Relaxed structures: Ge/Al0.0625Ga0.9375As0.375P0.625 on GaAs(110)

Each layer is strained to the substrate's lattice, and an alloy is one quasirandom cell.

Bulk Al0.0625Ga0.9375As0.375P0.625, strained in its (110) plane (1 Al, 6 As, 15 Ga and 10 P atoms), relaxed in r2SCAN+rVV10:
32
Lattice="7.9917 0 0 0 11.302 0 0 0 7.7129" pbc="T T T"
Al 0.002 0.074 0.969
Ga 3.994 0.07 0.969
P 1.998 4.225 0.98
As 5.993 4.231 0.976
Ga 0.054 5.626 1.01
Ga 3.942 5.626 1.01
As 1.995 9.926 0.979
As 5.997 9.925 0.983
P 0.014 1.449 2.906
P 3.982 1.447 2.906
Ga 1.999 2.816 2.897
Ga 5.992 2.772 2.94
P 0.015 7.048 2.909
P 3.981 7.047 2.91
Ga 2 8.439 2.941
Ga 5.992 8.389 2.896
Ga 0.052 0.027 4.813
Ga 3.944 0.026 4.813
P 1.999 4.227 4.806
P 5.993 4.225 4.805
Ga 0.002 5.579 4.777
Ga 3.994 5.579 4.777
P 1.998 9.924 4.804
As 5.993 9.924 4.805
P 3.982 1.448 6.734
P 0.014 1.451 6.733
Ga 1.999 2.838 6.745
Ga 5.993 2.793 6.697
As 0.016 7.052 6.735
As 3.98 7.051 6.734
Ga 2 8.513 6.698
Ga 5.992 8.463 6.749

A superlattice of the two layers (2 Al, 12 As, 30 Ga, 64 Ge and 20 P atoms), relaxed in r2SCAN:
128
Lattice="7.9917 0 0 0 11.302 0 0 0 31.4132" pbc="T T T"
Ge 0.001 0.075 0.977
Ge 3.995 0.075 0.976
Ge 1.998 4.243 0.968
Ge 5.994 4.242 0.961
Ge 0.003 5.661 1.035
Ge 3.993 5.661 1.035
Ge 1.998 9.951 0.955
Ge 5.994 9.95 0.971
Ge 3.997 1.509 2.976
Ge 7.99 1.509 2.976
Ge 1.998 2.917 3.011
Ge 5.994 2.922 3.007
Ge 3.997 7.162 2.978
Ge 7.99 7.162 2.978
Ge 1.998 8.583 2.984
Ge 5.994 8.588 2.999
Ge 0 0.084 4.973
Ge 3.996 0.084 4.973
Ge 1.998 4.332 5.003
Ge 5.994 4.333 5
Ge 0 5.748 4.982
Ge 3.996 5.748 4.982
Ge 1.998 9.972 4.995
Ge 5.994 9.973 5.008
Ge 0.001 1.503 6.974
Ge 3.995 1.503 6.975
Ge 1.998 2.919 7.001
Ge 5.994 2.917 6.994
Ge 0.001 7.153 6.986
Ge 3.995 7.153 6.986
Ge 1.998 8.566 6.996
Ge 5.994 8.565 7.004
Ge 0 0.093 8.977
Ge 3.995 0.092 8.978
Ge 1.998 4.325 9.007
Ge 5.993 4.326 8.995
Ge 0 5.74 8.984
Ge 3.996 5.74 8.984
Ge 1.998 9.981 8.992
Ge 5.994 9.982 8.996
Ge 3.997 1.499 10.981
Ge 7.99 1.499 10.98
Ge 1.998 2.91 11.01
Ge 5.994 2.914 10.993
Ge 3.997 7.156 10.978
Ge 7.991 7.155 10.979
Ge 1.997 8.568 10.992
Ge 5.994 8.573 10.996
Ge 0.003 0.111 12.992
Ge 3.993 0.103 12.99
Ge 1.999 4.336 13.006
Ge 5.993 4.334 12.987
Ge 0 5.747 12.976
Ge 3.995 5.748 12.974
Ge 1.995 9.992 12.986
Ge 5.996 9.989 12.997
Ge 5.998 2.862 14.946
Ge 1.998 8.511 14.938
Ge 5.993 8.496 14.943
Ge 0.004 1.452 15.039
Ge 3.99 1.46 15.026
Ge 1.993 2.894 14.997
Ge 0.009 7.087 15.014
Ge 3.987 7.086 15.012
P 1.998 4.196 16.983
As 5.994 4.208 16.993
Ga 0.055 5.613 16.963
Ga 3.941 5.612 16.962
As 2.003 9.84 17.002
As 5.989 9.834 16.993
Al 0 11.277 17.014
Ga 3.996 11.299 16.983
P 0.016 1.366 18.928
P 3.98 1.361 18.923
Ga 2.001 2.733 18.88
Ga 5.991 2.682 18.926
P 0.017 6.955 18.92
P 3.979 6.952 18.921
Ga 2.001 8.33 18.949
Ga 5.991 8.276 18.893
P 1.999 4.139 20.795
P 5.993 4.136 20.794
Ga 0.002 5.488 20.781
Ga 3.994 5.487 20.782
P 1.999 9.845 20.793
As 5.993 9.846 20.782
Ga 0.052 11.249 20.829
Ga 3.944 11.248 20.824
P 0.014 1.366 22.744
P 3.982 1.362 22.741
Ga 2 2.748 22.731
Ga 5.992 2.704 22.69
As 0.015 6.972 22.73
As 3.981 6.971 22.729
Ga 2 8.43 22.687
Ga 5.992 8.384 22.731
P 1.998 4.144 24.668
As 5.993 4.148 24.674
Ga 0.053 5.542 24.713
Ga 3.942 5.542 24.713
As 1.994 9.841 24.68
As 5.998 9.839 24.682
Al 0.002 11.289 24.684
Ga 3.994 11.282 24.683
P 0.015 1.368 26.614
P 3.981 1.364 26.612
Ga 1.999 2.734 26.58
Ga 5.992 2.687 26.634
P 0.015 6.961 26.615
P 3.981 6.96 26.617
Ga 1.999 8.348 26.635
Ga 5.992 8.298 26.593
P 1.999 4.135 28.485
P 5.993 4.133 28.499
Ga 0.001 5.481 28.477
Ga 3.995 5.482 28.479
P 1.998 9.831 28.493
As 5.994 9.833 28.494
Ga 0.049 11.228 28.508
Ga 3.947 11.228 28.506
P 0.008 1.378 30.408
P 3.988 1.378 30.407
Ga 5.994 2.745 30.432
Ga 1.998 2.759 30.432
As 0.008 7.01 30.409
As 3.988 7.01 30.409
Ga 1.998 8.477 30.434
Ga 5.994 8.436 30.486
